Relaxed surfaces of Y4Mg3In (Im-3m)

Miller indices refer to the conventional cell with roughly a = 7.6 Å. A slab's termination, or an adsorbate's site, needn't be the most stable one. Unless it was free, the lattice is the bulk crystal's, which may come from another functional.

A (100) slab with Mg8Y4 beyond the crystal's formula (In2Mg14Y12), relaxed in r2SCAN:
28
Lattice="7.5769 0 0 0 7.5769 0 0 0 26.6654" pbc="T T F"
Mg 0 0 7.548
Mg 3.788 0 7.539
Mg 0 3.788 7.539
Mg 3.788 3.788 7.504
Y 1.906 1.906 9.557
Y 5.671 1.906 9.557
Y 1.906 5.671 9.557
Y 5.671 5.671 9.557
Mg 0 0 11.415
Mg 3.788 0 11.462
Mg 0 3.788 11.462
In 3.788 3.788 11.502
Y 1.894 1.894 13.333
Y 5.683 1.894 13.333
Y 1.894 5.683 13.333
Y 5.683 5.683 13.333
In 0 0 15.163
Mg 3.788 0 15.203
Mg 0 3.788 15.203
Mg 3.788 3.788 15.25
Y 1.883 1.883 17.109
Y 5.694 1.883 17.109
Y 1.883 5.694 17.109
Y 5.694 5.694 17.109
Mg 3.788 0 19.126
Mg 0 3.788 19.126
Mg 3.788 3.788 19.118
Mg 0 0 19.162

A (100) slab with Mg6Y6 beyond the crystal's formula (In2Mg12Y14), relaxed in r2SCAN:
28
Lattice="7.5769 0 0 0 7.5769 0 0 0 26.6654" pbc="T T F"
Y 0 0 7.237
Mg 3.788 3.788 7.485
Mg 3.788 0 7.575
Mg 0 3.788 7.575
Y 1.87 1.87 9.541
Y 5.706 1.87 9.541
Y 1.87 5.706 9.541
Y 5.706 5.706 9.541
Mg 0 0 11.405
Mg 3.788 0 11.449
Mg 0 3.788 11.449
In 3.788 3.788 11.502
Y 1.894 1.894 13.333
Y 5.683 1.894 13.333
Y 1.894 5.683 13.333
Y 5.683 5.683 13.333
In 0 0 15.164
Mg 3.788 0 15.217
Mg 0 3.788 15.217
Mg 3.788 3.788 15.26
Y 1.918 1.918 17.125
Y 5.659 1.918 17.125
Y 1.918 5.659 17.125
Y 5.659 5.659 17.125
Mg 3.788 0 19.091
Mg 0 3.788 19.091
Mg 0 0 19.18
Y 3.788 3.788 19.428

A (100) slab with Mg8 beyond the crystal's formula (In6Mg26Y24), relaxed in r2SCAN:
56
Lattice="7.5769 0 0 0 15.1538 0 0 0 26.6654" pbc="T T F"
Mg 0 0.006 7.538
Mg 3.788 0.003 7.549
Mg 3.788 3.731 7.517
Mg 0 11.369 7.548
Mg 3.788 11.423 7.509
Mg 0 3.787 7.557
Mg 3.788 7.573 7.57
In 0 7.573 7.86
Y 1.921 5.653 9.531
Y 5.655 5.653 9.531
Y 1.92 9.502 9.521
Y 5.657 9.502 9.521
Y 1.905 1.896 9.562
Y 5.672 1.896 9.562
Y 1.905 13.257 9.554
Y 5.672 13.257 9.554
Mg 0 7.583 11.379
Mg 3.788 7.585 11.448
Mg 0 15.148 11.428
Mg 0 3.791 11.466
In 3.788 3.794 11.504
Mg 0 11.362 11.458
In 3.788 11.359 11.487
Mg 3.788 15.147 11.476
Y 1.894 1.894 13.333
Y 5.683 1.894 13.333
Y 1.894 5.695 13.325
Y 5.683 5.695 13.325
Y 1.894 9.471 13.333
Y 5.683 9.471 13.333
Y 1.895 13.248 13.341
Y 5.682 13.248 13.341
Mg 0 3.796 15.189
Mg 3.788 3.794 15.237
In 0 7.583 15.179
Mg 3.788 7.58 15.208
Mg 0 11.358 15.218
In 0 15.148 15.162
Mg 3.788 15.151 15.199
Mg 3.788 11.359 15.286
Y 1.883 1.892 17.103
Y 5.694 1.892 17.103
Y 1.884 5.685 17.111
Y 5.693 5.685 17.111
Y 1.868 9.44 17.144
Y 5.709 9.44 17.144
Y 1.867 13.29 17.134
Y 5.71 13.29 17.134
In 3.788 11.37 18.805
Mg 3.788 0.001 19.108
Mg 0 0.058 19.148
Mg 0 3.785 19.117
Mg 3.788 3.783 19.128
Mg 3.788 7.573 19.117
Mg 0 11.369 19.095
Mg 0 7.52 19.156

A (100) slab with Y4 beyond the crystal's formula (In3Mg9Y16), relaxed in r2SCAN:
28
Lattice="7.5769 0 0 0 7.5769 0 0 0 26.6654" pbc="T T F"
Y 1.904 1.904 7.733
Y 5.673 1.904 7.733
Y 1.904 5.673 7.733
Y 5.673 5.673 7.733
Mg 0 0 9.501
Mg 3.788 0 9.548
Mg 0 3.788 9.548
In 3.788 3.788 9.562
Y 1.895 1.895 11.424
Y 5.682 1.895 11.424
Y 1.895 5.682 11.424
Y 5.682 5.682 11.424
In 0 0 13.333
Mg 3.788 0 13.333
Mg 0 3.788 13.333
Mg 3.788 3.788 13.333
Y 1.895 1.895 15.242
Y 5.682 1.895 15.242
Y 1.895 5.682 15.242
Y 5.682 5.682 15.242
Mg 3.788 0 17.117
Mg 0 3.788 17.117
In 3.788 3.788 17.103
Mg 0 0 17.164
Y 1.904 1.904 18.932
Y 5.673 1.904 18.932
Y 1.904 5.673 18.932
Y 5.673 5.673 18.932

A (100) slab with Mg6Y2 beyond the crystal's formula (In6Mg24Y26), relaxed in r2SCAN:
56
Lattice="7.5769 0 0 0 15.1538 0 0 0 26.6654" pbc="T T F"
Y 0 0.003 7.249
Mg 3.788 3.713 7.501
Mg 3.788 7.576 7.548
Mg 3.788 11.441 7.505
Mg 3.788 0.002 7.602
Mg 0 3.721 7.57
Mg 0 11.435 7.574
In 0 7.574 7.843
Y 1.869 1.884 9.545
Y 5.708 1.884 9.545
Y 1.924 5.667 9.524
Y 5.653 5.667 9.524
Y 1.922 9.481 9.524
Y 5.655 9.481 9.524
Y 1.868 13.279 9.545
Y 5.709 13.279 9.545
Mg 0 0.005 11.398
Mg 0 7.573 11.391
Mg 0 11.352 11.446
Mg 3.788 0.001 11.453
Mg 0 3.802 11.456
In 3.788 3.799 11.501
Mg 3.788 7.577 11.456
In 3.788 11.355 11.486
Y 1.894 1.894 13.333
Y 5.683 1.894 13.333
Y 1.9 5.684 13.341
Y 5.677 5.684 13.341
Y 1.894 9.471 13.333
Y 5.683 9.471 13.333
Y 1.889 13.258 13.325
Y 5.688 13.258 13.325
Mg 0 3.788 15.212
In 0 7.587 15.179
Mg 3.788 7.59 15.219
Mg 0 11.366 15.209
In 0 15.143 15.164
Mg 3.788 15.14 15.21
Mg 3.788 3.783 15.267
Mg 3.788 11.37 15.274
Y 1.919 1.905 17.12
Y 5.658 1.905 17.12
Y 1.921 5.663 17.12
Y 5.656 5.663 17.12
Y 1.866 9.462 17.142
Y 5.711 9.462 17.142
Y 1.865 13.276 17.141
Y 5.712 13.276 17.141
In 3.788 11.368 18.823
Mg 3.788 0.067 19.096
Mg 0 3.786 19.063
Mg 3.788 7.507 19.091
Mg 0 11.366 19.117
Mg 0 0.076 19.165
Mg 0 7.501 19.16
Y 3.788 3.785 19.417

A (100) slab with InMg3 beyond the crystal's formula (In4Mg12Y12), relaxed in r2SCAN:
28
Lattice="7.5769 0 0 0 7.5769 0 0 0 26.6654" pbc="T T F"
Mg 3.788 3.788 7.519
Mg 3.788 0 7.57
Mg 0 3.788 7.57
In 0 0 7.862
Y 1.918 1.918 9.525
Y 5.659 1.918 9.525
Y 1.918 5.659 9.525
Y 5.659 5.659 9.525
Mg 0 0 11.387
Mg 3.788 0 11.461
Mg 0 3.788 11.461
In 3.788 3.788 11.489
Y 1.894 1.894 13.333
Y 5.683 1.894 13.333
Y 1.894 5.683 13.333
Y 5.683 5.683 13.333
In 0 0 15.177
Mg 3.788 0 15.204
Mg 0 3.788 15.204
Mg 3.788 3.788 15.279
Y 1.87 1.87 17.14
Y 5.707 1.87 17.14
Y 1.87 5.707 17.14
Y 5.707 5.707 17.14
In 3.788 3.788 18.804
Mg 0 0 19.146
Mg 3.788 0 19.095
Mg 0 3.788 19.095
